Relaxed structures: amorphous SiO2/HfO2 with an oxide layer of 75% Y and 25% Ca

Each slab has the added oxide between SiO2 below and HfO2 above. Learned potentials melted, quenched and relaxed it. DFT then relaxed only its middle, for up to 12 steps.

A slab (Ca2Hf24O107Si24Y6), relaxed in r2SCAN:
163
Lattice="10.5 0 0 0 10.5 0 0 0 29" pbc="T T F"
O 4.412 6.795 5.183
O 7.144 5.593 5.284
O 6.762 8.245 5.322
O 9.366 8.758 5.331
O 7.743 0.365 5.517
O 1.712 7.989 5.513
O 1.966 5.513 5.719
Si 6.051 6.814 5.698
O 9.973 4.476 5.765
Si 2.872 6.86 5.903
Si 7.913 9.271 5.911
O 7.751 3.126 6.062
Si 8.308 4.665 6.088
O 5.55 1.588 6.192
Si 0.274 8.526 6.151
Si 7.18 1.645 6.392
Si 0.908 4.649 6.625
O 0.64 10.018 6.642
O 3.124 0.401 6.743
O 1.903 3.441 7.148
Si 4.538 0.977 7.31
O 5.881 6.712 7.31
O 10.245 7.582 7.351
O 8.402 5.485 7.485
O 3.268 7.054 7.481
Si 1.796 0.036 7.613
O 7.734 9.245 7.56
O 4.245 4.676 7.685
O 7.498 1.3 7.97
O 0.429 5.288 8.057
Si 4.544 6.226 8.068
Si 9.655 6.299 8.136
Si 3.195 3.532 8.16
O 5.365 10.351 8.161
O 4.045 2.17 8.268
O 1.057 1.199 8.508
Si 6.973 10.341 8.519
O 2.264 9.379 8.659
O 2.392 3.394 9.598
O 9.286 6.669 9.63
Si 1.031 2.371 9.669
O 4.778 6.167 9.673
O 10.122 3.04 9.777
Si 2.669 9.873 10.134
O 7.242 10.331 10.069
Ca 8.03 2.795 10.155
O 5.921 3.695 10.219
O 3.877 0.282 10.363
Si 5.461 5.147 10.845
O 1.434 1.432 10.975
Ca 4.263 2.363 11.036
O 1.916 9.071 11.263
O 6.707 5.875 11.507
Y 8.554 6.897 11.65
Si 7.398 10.342 11.708
O 8.459 1.088 11.907
O 4.251 4.677 11.878
O 7.938 8.942 12.203
O 5.982 0.419 12.327
Si 1.455 1.806 12.585
O 2.629 2.902 12.717
Si 2.279 9.359 12.854
O 3.88 9.414 12.942
O 10.497 2.276 13.046
O 1.804 0.387 13.285
Si 3.346 4.387 13.284
Si 9.127 1.442 13.425
O 2.239 5.473 13.546
O 9.381 6.75 13.594
Si 5.16 10.207 13.59
O 1.429 8.416 13.759
O 8.053 2.502 14.014
O 6.063 9.073 14.228
O 9.415 0.101 14.252
O 4.33 3.887 14.438
Y 8.318 8.48 14.685
O 4.698 0.647 14.83
Y 0.781 6.543 14.863
Y 0.897 9.846 15.575
Si 8.122 2.779 15.669
O 9.754 2.85 15.779
O 10.124 8.205 15.802
Y 5.096 2.64 15.985
O 1.551 1.53 16.094
O 7.262 4.078 16.093
O 1.421 4.379 16.144
O 7.299 1.473 16.223
O 2.599 8.361 16.159
Y 4.952 9.044 16.215
O 6.968 8.112 16.337
Si 0.752 2.923 16.355
O 3.389 2.869 17.769
O 3.418 6.334 17.922
O 0.92 6.425 17.938
O 0.922 9.928 17.902
O 3.486 10.055 17.871
O 0.763 2.864 18.02
O 5.983 2.856 18.029
O 8.64 6.313 17.957
O 6.027 9.946 17.953
O 8.598 9.87 18.01
O 8.538 2.849 18.106
O 6.122 6.305 18.085
Hf 2.193 4.743 18.22
Hf 2.236 8.087 18.161
Hf 2.224 1.124 18.304
Hf 7.472 1.066 18.323
Hf 7.432 4.648 18.26
Hf 7.493 8.035 18.268
Hf 4.794 6.367 19.529
Hf 10.061 6.377 19.483
Hf 10.062 9.841 19.493
Hf 4.747 2.913 19.576
Hf 9.936 2.879 19.601
O 3.71 8.173 19.593
Hf 4.798 9.937 19.564
O 3.64 4.611 19.716
O 8.944 1.087 19.814
O 3.642 1.182 19.788
O 8.911 4.647 19.781
O 8.985 8.097 19.752
O 0.984 1.13 19.932
O 0.976 4.638 19.899
O 0.995 8.168 19.916
O 6.214 8.169 19.948
O 6.207 1.109 19.981
O 6.198 4.577 19.981
O 10.334 2.882 21.628
O 10.332 6.381 21.628
O 10.332 9.881 21.628
O 5.08 2.883 21.652
O 5.079 6.383 21.651
O 5.079 9.882 21.652
O 2.362 2.875 21.837
O 7.607 2.885 21.835
O 2.361 6.377 21.834
O 7.606 6.382 21.836
O 2.362 9.878 21.837
O 7.604 9.883 21.838
Hf 1.247 1.127 22.116
Hf 6.492 1.133 22.133
Hf 1.247 4.626 22.113
Hf 6.492 4.632 22.134
Hf 1.246 8.128 22.113
Hf 6.492 8.131 22.133
Hf 3.827 2.876 23.235
Hf 9.084 2.882 23.216
Hf 3.826 6.377 23.233
Hf 9.084 6.38 23.215
Hf 3.827 9.876 23.235
Hf 9.083 9.881 23.215
O 5.122 1.13 23.608
O 10.375 1.131 23.583
O 5.122 4.63 23.609
O 10.377 4.628 23.584
O 5.122 8.128 23.608
O 7.937 8.131 23.65
O 10.376 8.132 23.582
O 2.679 1.126 23.656
O 7.936 1.134 23.651
O 2.679 4.627 23.651
O 7.938 4.633 23.652
O 2.679 8.126 23.651

A slab (Ca2Hf24O107Si24Y6), relaxed in r2SCAN:
163
Lattice="10.5 0 0 0 10.5 0 0 0 29" pbc="T T F"
O 4.008 6.889 5.426
O 0.987 2.714 5.564
O 1.86 5.415 5.552
O 1.375 8.033 5.61
O 0.278 0.039 5.757
O 5.607 4.732 5.796
O 6.736 7.254 5.811
Si 2.464 6.873 6.023
O 9.162 8.438 5.964
O 5.872 1.86 6.147
Si 5.41 6.345 6.12
Si 0.933 4.253 6.186
O 9.908 4.815 6.291
Si 0.179 8.973 6.263
Si 1.073 1.298 6.416
O 6.916 9.828 6.41
O 2.594 0.757 6.637
Si 6.163 3.413 6.614
O 7.766 3.491 6.632
Si 7.649 8.38 6.602
Si 6.219 0.589 7.144
Si 8.824 4.387 7.432
O 2.664 7.051 7.643
O 1.383 4.031 7.715
O 5.21 6.527 7.719
O 4.829 0.07 7.84
O 0.527 1.597 7.946
O 0.377 8.959 7.861
Si 3.307 0.58 8.092
O 5.564 3.476 8.114
O 8.032 5.595 8.112
O 7.77 8.082 8.212
O 7.292 1.156 8.256
Si 3.836 6.4 8.57
O 3.392 2.081 8.714
Si 0.557 3.048 8.694
O 9.531 3.603 8.672
O 3.46 4.846 8.693
Si 4.21 3.451 8.978
O 2.446 10.055 9.054
Si 7.708 6.714 9.226
Si 0.918 9.564 9.317
Si 6.923 1.776 9.685
O 7.406 3.242 10.034
O 3.925 7.117 9.991
O 6.603 5.792 10.146
O 1.118 2.889 10.175
O 0.576 8.258 10.204
O 0.43 0.333 10.251
O 8.718 7.162 10.379
O 4.842 3.614 10.479
O 5.969 1.017 10.617
Si 6.358 4.311 10.79
Si 1.239 1.532 11.124
Si 9.902 7.866 11.239
O 2.787 1.091 11.389
Si 3.623 7.188 11.611
O 2.494 8.221 11.996
O 9.454 9.223 11.998
O 3.278 5.643 12.066
Y 4.675 1.818 12.292
O 6.446 3.908 12.334
O 10.379 6.76 12.299
O 5.014 7.562 12.381
O 6.973 9.24 12.468
O 0.699 1.698 12.591
O 8.207 1.091 12.821
O 9.22 4.373 12.779
O 4.491 10.159 12.787
Si 8.338 9.974 12.949
Si 5.509 8.94 13.084
Y 2.174 9.97 13.127
Si 10.169 5.537 13.32
Hf 7.957 3.013 13.542
Si 2.889 4.943 13.467
O 3.417 3.394 13.579
O 1.219 4.952 13.672
O 5.771 1.757 14.269
O 8.649 9.591 14.498
O 0.519 0.257 14.66
Ca 1.235 2.583 14.65
O 5.596 8.841 14.712
O 3.483 5.653 14.801
O 9.693 6.114 14.757
O 9.427 2.614 14.939
O 1.847 8.325 14.93
O 3.289 0.206 15.098
O 7.214 3.981 15.109
Y 5.078 3.691 15.477
Hf 5.247 0.295 15.603
Hf 9.361 0.722 15.766
Hf 1.432 6.449 15.827
Y 8.712 7.923 16.093
Ca 4.746 7.141 16.229
Hf 1.7 9.933 16.166
Y 9.098 4.374 16.41
O 7.324 0.106 16.48
O 0.838 4.586 16.58
O 1.477 1.465 16.683
O 4.941 1.921 16.907
O 7.229 6.584 16.855
O 10.19 9.824 16.904
O 0.032 7.283 17.001
O 5.13 5.037 17.137
O 2.713 6.562 17.265
O 4.935 9.443 17.327
O 9.584 2.176 17.491
O 2.031 9.154 18.028
O 8.436 8.63 18.343
Hf 6.937 9.912 18.325
O 8.07 4.362 18.369
Hf 1.305 1.93 18.542
Hf 6.38 5.623 18.508
O 2.817 3.345 18.672
Y 1.642 5.358 18.736
Hf 10.414 8.9 18.765
Hf 4.481 2.271 18.873
O 3 0.783 19.048
Hf 3.779 9.43 19.012
O 7.807 0.947 19.059
Hf 8.727 2.656 19.181
O 5.588 7.379 19.285
O 0.297 0.353 19.429
O 0.269 3.62 19.393
O 5.376 0.281 19.45
O 5.712 3.765 19.452
O 0.606 7.211 19.516
O 4.237 2.072 21.078
O 9.488 2.075 21.066
O 4.237 5.571 21.078
O 9.491 5.577 21.063
O 4.233 9.079 21.078
O 9.487 9.085 21.063
O 1.519 2.076 21.269
O 6.765 2.073 21.271
O 1.52 5.573 21.265
O 6.765 5.576 21.264
O 1.516 9.077 21.271
O 6.763 9.076 21.265
Hf 0.405 3.824 21.548
Hf 0.406 7.325 21.547
Hf 0.403 0.328 21.551
Hf 5.649 0.325 21.561
Hf 5.652 3.824 21.558
Hf 5.651 7.325 21.558
Hf 8.241 5.576 22.648
Hf 8.24 9.076 22.65
Hf 2.989 2.072 22.663
Hf 8.243 2.074 22.654
Hf 2.988 5.571 22.662
Hf 2.987 9.074 22.664
O 4.285 0.324 23.039
O 9.536 0.328 23.026
O 4.285 3.82 23.034
O 9.536 3.826 23.019
O 4.286 7.323 23.034
O 9.538 7.328 23.016
O 1.841 0.326 23.085
O 7.095 0.323 23.083
O 1.841 3.825 23.085
O 7.096 3.828 23.079
O 1.843 7.322 23.079
O 7.097 7.327 23.078

A slab (Ca2Hf24O107Si24Y6), relaxed in r2SCAN:
163
Lattice="10.5 0 0 0 10.5 0 0 0 29" pbc="T T F"
O 7.545 0.778 5.183
O 10.329 0.141 5.299
O 1.851 8.677 5.41
O 4.796 1.503 5.526
O 2.401 5.958 5.628
O 2.276 0.732 5.676
O 6.737 3.185 5.694
Si 8.825 0.057 5.911
Si 6.364 1.635 5.94
O 4.416 7.71 5.912
O 8.548 8.969 5.906
Si 1.202 10.078 6.004
O 6.147 5.694 6.106
Si 2.773 7.508 6.064
O 2.776 3.269 6.186
Si 3.366 1.736 6.293
O 0.393 4.509 6.642
Si 2.027 4.667 6.596
Si 6.69 4.343 6.807
O 9.346 6.672 6.847
Si 5.548 6.995 6.868
Si 8.456 7.984 7.172
O 8.212 4.478 7.35
O 8.913 0.657 7.443
O 6.854 7.806 7.38
O 6.475 1.238 7.522
Si 9.656 5.201 7.458
O 0.888 9.844 7.594
O 2.497 7.604 7.663
O 3.584 1.217 7.809
O 5.593 3.934 7.949
O 2.55 5.073 8.084
O 4.798 6.534 8.228
Si 7.773 1.135 8.505
O 9.142 8.653 8.476
Si 3.217 6.475 8.574
Si 0.05 9.358 8.897
O 10.115 5.268 9.005
O 7.572 2.546 9.282
Si 3.754 1.188 9.416
Si 6.042 3.235 9.388
O 7.361 10.451 9.523
O 10.406 0.309 9.734
O 4.734 2.408 9.816
O 0.773 8.299 9.914
O 4.637 10.392 9.905
O 3.134 6.663 10.136
O 2.324 1.289 10.193
O 0.322 3.048 10.316
Si 10.271 4.578 10.439
Si 6.132 10.226 10.546
Si 0.732 1.441 10.614
O 6.267 4.121 10.706
O 8.833 4.651 11.193
O 0.718 5.69 11.244
O 6.227 8.748 11.153
Si 0.346 7.459 11.258
O 9.329 7.548 11.611
Si 7.285 4.794 11.738
O 6.633 6.29 11.71
O 6.439 0.764 11.752
Y 2.99 6.436 12.122
O 0.34 1.222 12.163
Si 6.409 7.728 12.361
O 1.33 7.741 12.549
O 4.892 2.322 13.086
O 4.816 7.732 13.098
Si 5.975 1.135 13.251
O 7.514 4.462 13.286
O 3.756 4.804 13.322
Ca 9.179 6.256 13.336
O 7.457 7.974 13.534
Y 9.565 1.434 13.836
O 5.114 10.369 13.854
Si 4.148 3.382 14.05
O 7.306 1.496 14.118
Si 4.566 8.939 14.349
O 2.809 2.699 14.704
O 10.208 3.32 14.81
O 3.028 8.81 14.799
O 5.196 3.864 15.167
Y 4.698 6.024 15.206
O 9.745 7.242 15.302
Ca 7.396 3.686 15.376
O 5.528 8.31 15.446
Y 0.896 8.597 15.44
O 10.033 0.031 15.467
Y 7.696 8.058 15.693
Hf 1.398 3.561 15.767
O 2.627 5.339 15.888
O 6.723 5.967 15.945
O 1.173 2.009 17.114
O 8.101 1.798 17.366
O 8.064 9.721 17.414
O 1.11 9.768 17.427
Hf 9.85 0.56 17.525
O 4.873 1.867 17.487
O 4.554 6.998 17.506
O 1.096 7.128 17.477
Y 3.014 0.617 17.635
O 0.97 4.535 17.607
O 8.244 4.548 17.594
O 4.829 9.807 17.638
O 4.671 4.615 17.741
O 8.201 7.091 17.701
Hf 2.867 5.846 17.904
Hf 6.421 0.639 17.962
Hf 6.397 5.86 17.972
Hf 9.885 5.946 18.008
O 9.969 2.032 19.083
Hf 1.163 3.159 19.127
Hf 4.697 3.161 19.089
Hf 8.217 3.173 19.074
Hf 4.598 8.45 19.073
Hf 1.17 8.526 19.09
O 2.893 2.117 19.206
Hf 8.168 8.527 19.152
O 2.846 7.344 19.327
O 6.36 7.386 19.325
O 6.487 2.056 19.408
O 9.951 7.339 19.449
O 9.861 9.895 19.381
O 2.8 4.61 19.543
O 2.873 9.843 19.513
O 6.495 4.561 19.567
O 9.902 4.604 19.588
O 6.52 9.895 19.587
O 1.162 3.462 21.227
O 4.663 3.462 21.224
O 8.165 3.464 21.222
O 1.155 8.714 21.219
O 4.664 8.712 21.219
O 8.174 8.714 21.219
O 1.162 0.741 21.414
O 4.663 0.738 21.415
O 8.165 0.741 21.411
O 1.161 5.988 21.415
O 4.662 5.987 21.416
O 8.163 5.99 21.411
Hf 2.91 4.873 21.709
Hf 6.413 4.874 21.706
Hf 9.911 4.871 21.707
Hf 2.91 10.127 21.703
Hf 6.416 10.125 21.701
Hf 9.913 10.122 21.704
Hf 1.162 2.207 22.809
Hf 4.664 2.209 22.806
Hf 8.165 2.208 22.804
Hf 1.16 7.461 22.803
Hf 4.663 7.46 22.803
Hf 8.165 7.46 22.802
O 2.913 1.061 23.23
O 6.414 1.06 23.229
O 9.913 1.057 23.232
O 2.913 3.502 23.182
O 6.415 3.502 23.177
O 9.909 3.5 23.18
O 2.911 6.313 23.231
O 6.413 6.312 23.23
O 9.91 6.308 23.231
O 2.909 8.753 23.171
O 6.415 8.752 23.171
O 9.914 8.751 23.182

A slab (Ca2Hf24O107Si24Y6), relaxed in r2SCAN:
163
Lattice="10.5 0 0 0 10.5 0 0 0 29" pbc="T T F"
O 3.939 5.173 5.343
O 6.318 6.711 5.32
O 8.316 8.392 5.498
O 9.181 1.003 5.64
O 1.421 1.264 5.574
O 1.202 4.577 5.638
O 3.978 0.631 5.775
O 8.992 4.563 5.837
O 10.44 6.802 5.846
O 5.67 9.144 5.807
O 0.269 9.429 5.775
O 6.534 1.057 5.999
Si 5.37 5.598 6.012
Si 6.825 8.054 6.081
Si 0.126 0.5 6.157
O 6.305 4.277 6.168
Si 2.709 4.539 6.231
Si 9.786 8.22 6.205
Si 10.389 5.257 6.319
Si 5.329 0.082 6.449
Si 2.78 1.459 6.443
O 3.137 3.019 6.528
Si 7.97 1.132 6.721
Si 7.769 4.099 6.826
O 8.038 2.604 7.357
O 4.993 6.322 7.412
O 2.613 5.385 7.615
O 7.034 8.044 7.71
O 0.086 0.824 7.77
O 9.595 8.329 7.82
O 8.042 10.459 7.833
O 2.591 0.856 7.944
O 10.423 5.112 7.954
O 5.168 0.045 8.072
O 7.86 4.992 8.176
Si 8.206 8.943 8.399
Si 3.793 6.082 8.455
O 3.148 7.547 8.832
Si 1.27 0.757 8.871
Si 9.235 4.966 9.046
O 1.553 9.762 9.525
Si 4.867 0.238 9.621
O 9.546 3.585 9.823
O 4.268 5.283 9.756
O 0.98 1.837 10.04
Si 2.693 8.624 9.987
O 8.292 8.902 9.997
O 6.424 0.385 10.098
O 4.18 1.607 10.201
O 9.121 6.089 10.226
O 4.075 9.497 10.258
Si 0.267 3.103 10.775
O 6.539 5.76 10.944
Si 4.993 5.24 11.21
O 1.241 4.249 11.306
O 2.225 7.801 11.273
Si 6.918 0.928 11.497
O 7.74 2.303 11.521
Si 8.008 6.019 11.464
O 5.04 3.663 11.615
Si 8.62 8.982 11.569
Si 4.433 2.185 11.708
O 10.143 9.392 11.895
Ca 0.563 6.462 12.003
O 8.32 7.472 12.165
O 7.703 10.184 12.214
O 10.082 2.661 12.269
O 5.603 1.226 12.418
O 8.524 4.796 12.409
O 4.363 6.075 12.379
O 3.203 2.006 12.706
Si 8.535 3.159 12.689
Si 0.368 9.547 13.396
Y 1.542 3.352 13.525
Y 3.083 7.335 13.528
O 1.277 0.38 13.733
O 1.055 8.139 13.656
O 1.558 5.458 13.948
O 3.877 9.345 13.915
O 8.009 2.801 14.141
Ca 7.216 0.6 14.408
O 9.644 9.787 14.447
Hf 3.31 0.764 14.515
O 6.858 8.764 14.785
O 0.043 3.401 15.238
O 9.579 6.583 15.234
O 2.78 2.619 15.258
O 5.131 0.537 15.356
Hf 5.119 9.019 15.512
O 3.95 7.317 15.621
Hf 0.441 5.335 15.75
Y 0.213 0.71 15.904
Y 8.698 8.365 15.873
O 8.444 0.82 16.134
O 2.411 0.041 16.227
Y 8.473 3.151 16.635
O 2.056 5.664 16.93
Y 3.325 3.534 17.232
O 9.748 4.941 17.393
O 10.087 9.467 17.377
Hf 3.454 6.963 17.535
O 4.639 5.311 17.581
O 4.722 8.865 17.582
O 7.426 8.973 17.645
O 9.971 1.834 17.694
O 4.228 1.579 17.827
Hf 8.349 0.262 18.146
O 7.168 1.973 18.053
Hf 3.21 10.323 18.115
O 7.345 4.562 18.302
O 2.171 8.366 18.356
O 1.915 3.194 18.696
O 1.595 0.29 19.132
Hf 8.981 5.412 19.118
Hf 6.131 8.638 19.247
Hf 0.416 8.941 19.186
Hf 5.639 1.645 19.277
Hf 0.539 2.096 19.34
Hf 5.756 5.336 19.252
O 7.178 6.867 19.431
O 4.547 7.081 19.556
O 9.905 7.202 19.607
O 6.929 10.487 19.598
O 4.87 3.53 19.716
O 9.661 0.056 19.758
O 9.638 3.613 19.816
O 4.447 10.427 19.768
O 0.49 1.815 21.4
O 5.74 1.816 21.402
O 0.49 5.324 21.398
O 5.74 5.321 21.402
O 0.492 8.822 21.399
O 5.741 8.822 21.402
O 3.213 1.825 21.596
O 8.462 1.826 21.596
O 3.213 5.324 21.597
O 8.461 5.325 21.594
O 3.213 8.824 21.595
O 8.464 8.823 21.595
Hf 4.329 0.074 21.885
Hf 9.579 0.075 21.883
Hf 4.327 3.575 21.889
Hf 9.576 3.576 21.885
Hf 4.328 7.076 21.886
Hf 9.578 7.074 21.883
Hf 1.742 1.822 22.985
Hf 6.993 1.822 22.986
Hf 1.741 5.324 22.984
Hf 6.993 5.324 22.986
Hf 1.742 8.823 22.984
Hf 6.994 8.823 22.986
O 0.449 0.074 23.356
O 2.89 0.074 23.409
O 5.7 0.075 23.358
O 8.141 0.073 23.409
O 0.45 3.576 23.354
O 2.89 3.573 23.412
O 5.7 3.573 23.36
O 8.141 3.575 23.412
O 0.449 7.076 23.356
O 2.89 7.073 23.41
O 5.7 7.077 23.358
O 8.142 7.072 23.41

A slab (Ca2Hf24O107Si24Y6), relaxed in r2SCAN:
163
Lattice="10.5 0 0 0 10.5 0 0 0 29" pbc="T T F"
O 1.486 5.811 5.125
O 1.448 0.438 5.418
O 2.027 2.975 5.381
O 0.643 8.482 5.481
O 9.312 0.175 5.799
O 3.98 1.221 5.796
Si 1.259 4.335 5.838
O 10.128 4.132 5.878
O 6.756 0.891 5.962
Si 1.515 7.2 6.034
O 5.111 9.277 6.042
Si 0.287 9.986 6.04
Si 2.407 1.551 6.114
O 3.102 7.544 6.247
Si 5.26 0.381 6.367
Si 8.188 0.898 6.774
Si 4.492 8.036 6.926
O 8.543 2.497 7.1
Si 9.067 4.085 7.133
O 7.865 5.227 7.054
O 5.612 6.841 7.121
O 1.867 4.511 7.341
O 0.76 6.857 7.44
O 2.063 1.444 7.745
O 0.387 9.993 7.664
Si 6.961 6.324 7.92
O 5.217 0.581 7.967
O 8.077 10.421 8.119
Si 0.943 5.465 8.261
O 10.018 4.666 8.384
O 7.754 7.709 8.352
O 4.125 8.691 8.382
Si 0.948 0.635 8.665
O 10.344 1.796 9.082
Si 7.73 9.158 9.118
Si 4.861 9.972 9.075
O 6.551 5.367 9.219
O 1.715 5.784 9.637
O 6.246 9.41 9.687
O 8.23 3.357 10.043
O 1.493 0.149 10.062
O 2.362 8.228 10.348
O 3.96 10.442 10.288
Si 9.72 2.655 10.367
Si 7.017 4.364 10.446
O 8.633 8.967 10.458
Si 1.569 6.908 10.802
Si 2.584 9.762 10.821
O 5.791 3.394 11.015
O 0.129 3.826 10.956
O 10.451 7.127 11.047
O 9.495 1.486 11.476
O 7.385 5.45 11.646
Si 9.608 8.418 11.65
O 0.143 9.628 11.931
Ca 3.393 4.3 11.962
O 6.512 0.874 12.092
O 2.131 6.324 12.169
Si 5.744 2.243 12.28
O 2.751 9.732 12.4
Si 10.244 0.594 12.581
O 4.131 2.096 12.606
Y 10.437 5.031 12.705
O 4.924 5.68 12.847
Si 6.472 6.163 12.836
O 6.361 7.771 12.912
Ca 3.961 7.827 13.043
O 9.043 8.056 13.107
O 1.077 1.169 13.252
O 1.643 3.871 13.264
Y 7.147 9.849 13.489
O 6.357 3.06 13.553
O 8.997 3.739 13.569
O 9.254 0.296 13.839
Hf 3.129 0.679 13.809
O 7.068 5.455 14.241
O 4.769 10.123 14.202
Si 7.581 3.844 14.265
Si 2.07 3.629 14.791
O 2.53 2.123 15.115
O 10.419 6.198 15.127
O 3.111 4.719 15.193
O 4.037 7.497 15.164
Y 0.048 8.467 15.167
O 1.855 9.985 15.346
Y 0.213 1.316 15.508
Y 4.968 5.686 15.526
O 0.536 3.664 15.586
O 7.173 9.949 15.724
O 7.586 3.355 15.796
Y 5.17 9.102 16.136
Si 0.049 5.079 16.262
O 9.844 9.979 16.387
O 6.362 7.123 16.653
O 4.033 0.508 17.272
O 9.252 4.94 17.321
O 1.087 8.124 17.292
O 1.163 5.265 17.421
Hf 2.21 10.046 17.407
O 1.313 1.303 17.467
O 9.277 1.604 17.474
Hf 8.108 10.218 17.478
O 4.011 5.438 17.559
Hf 7.908 3.076 17.748
O 8.76 8.203 17.765
O 3.649 8.398 17.768
Hf 7.635 6.518 18.007
Hf 2.47 6.715 18.015
O 6.732 1.548 18.19
O 6.651 4.601 18.151
O 6.254 9.53 18.336
Hf 4.898 1.198 18.925
Hf 0.111 1.393 19.108
Hf 10.316 8.354 19.136
Hf 4.994 4.965 19.191
O 1.109 9.981 19.189
Hf 0.013 4.833 19.268
Hf 5.007 8.364 19.294
O 1.007 3.163 19.427
O 6.266 6.75 19.428
O 4.284 3.059 19.459
O 1.091 6.678 19.504
O 9.079 10.18 19.511
O 8.941 3.296 19.557
O 9.049 6.513 19.648
O 3.721 6.626 19.716
O 3.946 10.113 19.757
O 4.98 1.376 21.317
O 10.227 1.385 21.306
O 4.984 4.878 21.315
O 10.229 4.883 21.309
O 4.984 8.37 21.32
O 10.232 8.38 21.31
O 2.454 1.371 21.502
O 7.7 1.386 21.509
O 2.454 4.87 21.503
O 7.702 4.888 21.514
O 2.458 8.37 21.508
O 7.702 8.383 21.513
Hf 3.57 3.122 21.795
Hf 8.816 3.135 21.794
Hf 3.572 6.619 21.798
Hf 8.818 6.634 21.798
Hf 3.57 10.122 21.8
Hf 8.815 10.135 21.793
Hf 0.98 1.373 22.889
Hf 6.232 1.381 22.903
Hf 0.981 4.871 22.893
Hf 6.231 4.881 22.905
Hf 0.982 8.371 22.894
Hf 6.233 8.378 22.907
O 2.129 3.119 23.316
O 4.937 3.13 23.272
O 7.38 3.132 23.325
O 10.188 3.131 23.266
O 2.127 6.618 23.317
O 4.934 6.622 23.28
O 7.379 6.634 23.331
O 10.186 6.629 23.271
O 2.125 10.121 23.317
O 4.934 10.128 23.279
O 7.377 10.132 23.322
O 10.184 10.134 23.264

A slab (Ca2Hf24O107Si24Y6), relaxed in r2SCAN:
163
Lattice="10.5 0 0 0 10.5 0 0 0 29" pbc="T T F"
O 1.109 0.936 5.232
O 3.78 10.468 5.153
O 9.047 0.356 5.442
O 6.567 9.819 5.412
O 8.426 7.992 5.57
Si 2.573 0.771 5.913
Si 8.095 9.594 5.944
Si 10.237 1.318 6.067
O 10.096 2.97 6.077
O 6.473 6.124 6.069
Si 5.128 10.182 6.077
O 3.135 2.263 6.251
O 8.878 5.301 6.316
Si 7.968 6.648 6.426
O 5.051 3.951 6.596
O 5.435 1.147 6.759
Si 4.541 2.48 7.047
Si 9.962 4.317 7.039
O 4.681 8.892 6.962
Si 5.628 5.337 7.22
O 0.673 5.413 7.319
O 2.347 10.496 7.348
O 10.433 0.871 7.621
O 8.275 9.634 7.557
O 2.32 7.533 7.737
O 4.578 6.407 7.827
O 7.896 7.128 7.995
Si 3.906 7.888 7.976
Si 0.96 6.769 8.213
O 10.276 7.886 8.2
O 6.603 4.826 8.418
Si 1.273 0.52 8.453
O 9.624 3.639 8.486
Si 8.754 8.41 8.509
O 4.354 2.448 8.654
O 1.401 2.001 9.171
O 4.016 8.399 9.5
O 6.454 0.587 9.573
Si 0.39 3.206 9.649
O 0.866 10.001 9.639
Si 5.399 1.845 9.73
O 0.827 6.47 9.776
Si 6.714 4.616 9.99
O 8.818 8.952 10.023
O 1.595 4.204 10.185
O 6.042 3.177 10.381
O 5.885 5.813 10.658
O 8.148 4.613 10.752
Si 1.79 5.72 10.82
O 3.238 6.415 10.786
Si 10.234 9.549 10.764
O 4.659 1.062 10.978
O 9.998 2.881 10.988
Si 5.927 10.424 11.027
Si 3.999 7.913 11.133
O 5.495 8.9 11.279
O 9.752 0.288 11.688
O 0.24 8.371 11.68
Si 8.871 3.636 11.881
O 2.998 8.929 11.958
O 6.882 0.121 12.3
O 1.151 5.865 12.273
Si 5.988 6.064 12.259
Ca 4.112 2.833 12.399
Y 9.568 6.856 12.505
O 7.734 2.699 12.648
O 7.342 6.833 12.637
O 4.761 7.067 12.588
O 5.844 4.586 12.941
O 9.402 4.558 13.067
Hf 8.686 0.394 13.342
O 3.297 0.896 13.251
O 2.374 3.7 13.276
Si 2.97 9.779 13.339
Y 6.415 8.699 13.59
Si 6.689 3.417 13.781
O 8.911 8.959 13.868
O 5.547 2.372 14.134
O 1.546 9.941 14.116
Y 1.393 1.889 14.154
Hf 1.756 5.377 14.229
O 9.774 1.583 14.346
O 4.264 9.302 14.28
O 10.357 6.336 14.507
O 2.243 7.303 14.732
O 7.468 4.092 14.985
O 6.893 0.018 15.12
Y 0.351 8.451 15.178
O 6.275 7.379 15.264
Y 4.557 0.816 15.36
O 0.72 3.926 15.365
Hf 9.318 4.72 15.363
O 2.783 2.019 15.842
O 3.122 5.067 15.849
Y 4.098 7.271 15.832
O 9.006 6.403 16.598
Si 7.161 0.182 16.743
Hf 2.167 3.631 16.921
Hf 7.232 7.28 16.982
O 8.485 0.988 17.134
O 4.176 9.083 17.105
O 9.155 3.966 17.246
O 0.181 9.011 17.203
O 5.816 1.076 17.257
O 7.219 9.193 17.424
O 5.468 6.311 17.471
O 0.697 2.365 17.872
O 1.159 5.179 18.009
Hf 9.114 2.329 18.442
O 3.217 2.724 18.536
Hf 9.735 5.562 18.566
O 7.728 6.25 18.832
O 7.227 2.774 18.931
O 2.267 8.006 19.001
Hf 3.895 9.169 18.988
Hf 5.403 2.162 19.054
Hf 0.563 9.101 19.057
O 2.257 10.463 19.088
Hf 5.912 5.769 19.329
Hf 1.64 1.745 19.444
Ca 2.396 5.974 19.634
O 10.233 0.62 19.665
O 10.175 7.331 19.659
O 4.805 0.405 19.781
O 9.82 3.934 19.769
O 4.906 4.091 19.757
O 4.733 7.358 19.787
O 0.895 2.189 21.411
O 6.148 2.19 21.416
O 0.898 5.685 21.409
O 6.147 5.691 21.417
O 0.897 9.187 21.411
O 6.15 9.186 21.415
O 3.622 2.192 21.613
O 8.868 2.191 21.604
O 3.62 5.693 21.611
O 8.87 5.693 21.604
O 3.62 9.194 21.613
O 8.872 9.19 21.605
Hf 4.736 0.442 21.904
Hf 9.985 0.442 21.893
Hf 4.736 3.944 21.901
Hf 9.984 3.941 21.891
Hf 4.734 7.444 21.903
Hf 9.986 7.441 21.892
Hf 2.149 2.191 22.997
Hf 7.402 2.189 22.999
Hf 2.148 5.689 22.997
Hf 7.403 5.691 22.998
Hf 2.147 9.19 22.998
Hf 7.404 9.188 22.999
O 0.856 0.441 23.366
O 3.295 0.442 23.428
O 6.11 0.44 23.373
O 8.551 0.44 23.42
O 0.855 3.942 23.365
O 3.296 3.942 23.425
O 6.108 3.944 23.374
O 8.549 3.941 23.417
O 0.854 7.441 23.366
O 3.294 7.441 23.426
O 6.108 7.446 23.373
O 8.551 7.439 23.422
